Relaxed crystal structures

Li3Cu4NiO8 (C2/m), relaxed in r2SCAN:
{"group": "C2/m", "cell": {"a": 10.595, "b": 5.623, "c": 5.492, "beta": 118}, "sites": [["Li", "2a", 0, 0, 0], ["Li", "4f", 0.25, 0.25, 0.5], ["Cu", "2b", 0, 0.5, 0], ["Cu", "2c", 0, 0, 0.5], ["Cu", "4e", 0.25, 0.25, 0], ["Ni", "2d", 0, 0.5, 0.5], ["O", "4i", 0.2053, 0, 0.736], ["O", "4i", 0.2974, 0, 0.2669], ["O", "8j", 0.027, 0.2723, 0.2758]]}

Li3MnFe4O8 (P-42m), relaxed in r2SCAN:
{"group": "P-42m", "cell": {"a": 5.865, "c": 8.538}, "sites": [["Mn", "1a", 0, 0, 0], ["Mn", "1b", 0.5, 0.5, 0.5], ["Fe", "1c", 0, 0, 0.5], ["Fe", "1d", 0.5, 0.5, 0], ["Fe", "2e", 0.5, 0, 0], ["Fe", "4n", 0.2492, 0.2492, 0.2598], ["Li", "2f", 0.5, 0, 0.5], ["Li", "4n", 0.2504, 0.2504, 0.7381], ["O", "4n", 0.2518, 0.2518, 0.0152], ["O", "4n", 0.2479, 0.2479, 0.4874], ["O", "2g", 0, 0, 0.2559], ["O", "2h", 0.5, 0.5, 0.2434], ["O", "4m", 0, 0.5, 0.236]]}

Li3Mn2Fe3O8 (P-42m), relaxed in r2SCAN:
{"group": "P-42m", "cell": {"a": 5.878, "c": 8.502}, "sites": [["Mn", "1a", 0, 0, 0], ["Mn", "1b", 0.5, 0.5, 0.5], ["Fe", "1c", 0, 0, 0.5], ["Fe", "1d", 0.5, 0.5, 0], ["Mn", "2e", 0.5, 0, 0], ["Fe", "4n", 0.2482, 0.2482, 0.2602], ["Li", "2f", 0.5, 0, 0.5], ["Li", "4n", 0.2511, 0.2511, 0.7396], ["O", "4n", 0.2518, 0.2518, 0.0111], ["O", "4n", 0.2489, 0.2489, 0.4888], ["O", "2g", 0, 0, 0.2549], ["O", "2h", 0.5, 0.5, 0.243], ["O", "4m", 0, 0.5, 0.232]]}

Li3Co4MnO8 (P-1), relaxed in r2SCAN:
{"group": "P-1", "cell": {"a": 5.911, "b": 5.69, "c": 5.883, "alpha": 61.07, "beta": 58.61, "gamma": 60.69}, "sites": [["Mn", "1a", 0, 0, 0], ["Li", "1h", 0.5, 0.5, 0.5], ["Li", "1f", 0.5, 0, 0.5], ["Li", "1e", 0.5, 0.5, 0], ["Co", "1d", 0.5, 0, 0], ["Co", "1g", 0, 0.5, 0.5], ["Co", "1c", 0, 0.5, 0], ["Co", "1b", 0, 0, 0.5], ["O", "2i", 0.773, 0.247, 0.2306], ["O", "2i", 0.2304, 0.7727, 0.2205], ["O", "2i", 0.2266, 0.2464, 0.7719], ["O", "2i", 0.2262, 0.2701, 0.2285]]}

Li3MnFe4O8 (P1), relaxed in r2SCAN:
{"group": "P1", "cell": {"a": 6.425, "b": 10.993, "c": 5.081, "alpha": 88.19, "beta": 91.12, "gamma": 89.2}, "sites": [["Li", "1a", 0, 0.833, 0.5], ["Li", "1a", 0.2562, 0.2645, 0.0297], ["Li", "1a", 0.0143, 0.3448, 0.5259], ["Li", "1a", 0.5014, 0.5058, 0.0129], ["Li", "1a", 0.2449, 0.7501, -0.004], ["Li", "1a", 0.7527, 0.5856, 0.5066], ["Mn", "1a", 0.7578, 0.26, 0.0338], ["Mn", "1a", 0.2462, 0.0948, 0.53], ["Fe", "1a", 0.4884, -0.0123, 0.0502], ["Fe", "1a", 0.7805, 0.091, 0.5506], ["Fe", "1a", -0.0042, -0.0004, -0.0055], ["Fe", "1a", 0.4961, 0.8342, 0.4754], ["Fe", "1a", 0.4997, 0.3418, 0.5335], ["Fe", "1a", 0.0037, 0.505, 0.0136], ["Fe", "1a", 0.7534, 0.7516, 0.0032], ["Fe", "1a", 0.2552, 0.5883, 0.5106], ["O", "1a", 1.0024, 1.0066, 0.3835], ["O", "1a", 0.5169, 1.0129, 0.432], ["O", "1a", 0.2665, 0.261, 0.4144], ["O", "1a", 0.7552, 0.2563, 0.425], ["O", "1a", 0.0162, 0.514, 0.3813], ["O", "1a", 0.4934, 0.5045, 0.4076], ["O", "1a", 0.2564, 0.7517, 0.3894], ["O", "1a", 0.7396, 0.7588, 0.3699], ["O", "1a", 0.2514, 0.0787, 0.9208], ["O", "1a", 0.727, 0.0838, 0.9342], ["O", "1a", -0.0003, 0.3459, 0.9117], ["O", "1a", 0.5059, 0.3391, 0.8979], ["O", "1a", 0.2382, 0.5851, 0.877], ["O", "1a", 0.7623, 0.5929, 0.8993], ["O", "1a", 0.9844, 0.8397, 0.891], ["O", "1a", 0.5085, 0.8353, 0.8706]]}

Li3MnFe4O8 (P1), relaxed in r2SCAN:
{"group": "P1", "cell": {"a": 6.352, "b": 10.911, "c": 5.155, "alpha": 90.34, "beta": 91.35, "gamma": 90.19}, "sites": [["Li", "1a", 0, 0.838, 0.5], ["Li", "1a", 0.2639, 0.2656, -0.0048], ["Li", "1a", 0.0101, 0.3379, 0.4917], ["Li", "1a", 0.5151, 0.5, 0.998], ["Li", "1a", 0.7652, 0.094, 0.4969], ["Li", "1a", 0.7607, 0.5828, 0.4888], ["Mn", "1a", 0.7642, 0.2528, -0.0046], ["Mn", "1a", 0.2527, 0.0967, 0.491], ["Fe", "1a", 0.4887, 0.998, -0.0018], ["Fe", "1a", 0.2832, 0.7727, 0.023], ["Fe", "1a", 1.0087, 0.0049, 0.0158], ["Fe", "1a", 0.5087, 0.8402, 0.4386], ["Fe", "1a", 0.513, 0.3377, 0.4982], ["Fe", "1a", 0.014, 0.503, 0.998], ["Fe", "1a", 0.7684, 0.7483, 0.9874], ["Fe", "1a", 0.2621, 0.582, 0.5073], ["O", "1a", 1.0087, 0.0023, 0.3721], ["O", "1a", 0.5089, 0.009, 0.3697], ["O", "1a", 0.2674, 0.2606, 0.3734], ["O", "1a", 0.7519, 0.2593, 0.3744], ["O", "1a", 0.0218, 0.5113, 0.3609], ["O", "1a", 0.4986, 0.5048, 0.3873], ["O", "1a", 0.251, 0.7468, 0.3882], ["O", "1a", 0.7485, 0.7559, 0.3469], ["O", "1a", 0.2525, 0.0854, 0.8717], ["O", "1a", 0.7531, 0.0761, 0.8854], ["O", "1a", 1.0069, 0.3462, 0.8783], ["O", "1a", 0.5158, 0.3374, 0.8605], ["O", "1a", 0.2552, 0.5968, 0.8728], ["O", "1a", 0.775, 0.5895, 0.877], ["O", "1a", 1.0086, 0.8363, 0.8917], ["O", "1a", 0.5286, 0.8304, 0.8311]]}

Li3MnFe4O8 (P1), relaxed in r2SCAN+U:
{"group": "P1", "cell": {"a": 6.487, "b": 11.133, "c": 5.112, "alpha": 90.1, "beta": 89.95, "gamma": 90.2}, "sites": [["Li", "1a", 0, 0.836, 0.495], ["Li", "1a", 0.2435, 0.2694, 0.9962], ["Li", "1a", -0.0018, 0.3503, 0.4849], ["Li", "1a", 0.499, 0.5116, 0.9836], ["Li", "1a", 0.2461, 0.7543, 0.9858], ["Li", "1a", 0.7479, 0.5923, 0.49], ["Mn", "1a", 0.7643, 0.7512, 0.9952], ["Mn", "1a", 0.2357, 0.1076, 0.4954], ["Fe", "1a", 0.4761, 1.0023, -0.023], ["Fe", "1a", 0.7392, 0.0868, 0.4742], ["Fe", "1a", -0.002, 1.0043, -0.0028], ["Fe", "1a", 0.4968, 0.833, 0.4935], ["Fe", "1a", 0.4912, 0.3489, 0.4901], ["Fe", "1a", 0.9941, 0.5086, 0.9861], ["Fe", "1a", 0.7478, 0.2638, 0.9847], ["Fe", "1a", 0.2468, 0.5912, 0.4859], ["O", "1a", 0.9926, 0.0109, 0.3672], ["O", "1a", 0.4839, 0.0011, 0.3885], ["O", "1a", 0.2531, 0.2731, 0.3764], ["O", "1a", 0.7304, 0.2643, 0.359], ["O", "1a", 0.0081, 0.5156, 0.3554], ["O", "1a", 0.4859, 0.5081, 0.3785], ["O", "1a", 0.2587, 0.7522, 0.3784], ["O", "1a", 0.739, 0.7632, 0.3847], ["O", "1a", 0.2332, 0.0959, 0.896], ["O", "1a", 0.7547, 0.095, 0.8853], ["O", "1a", 0.984, 0.3445, 0.8783], ["O", "1a", 0.5091, 0.3357, 0.8585], ["O", "1a", 0.2348, 0.5843, 0.854], ["O", "1a", 0.757, 0.5832, 0.8731], ["O", "1a", 0.006, 0.8501, 0.8784], ["O", "1a", 0.5015, 0.8384, 0.8645]]}
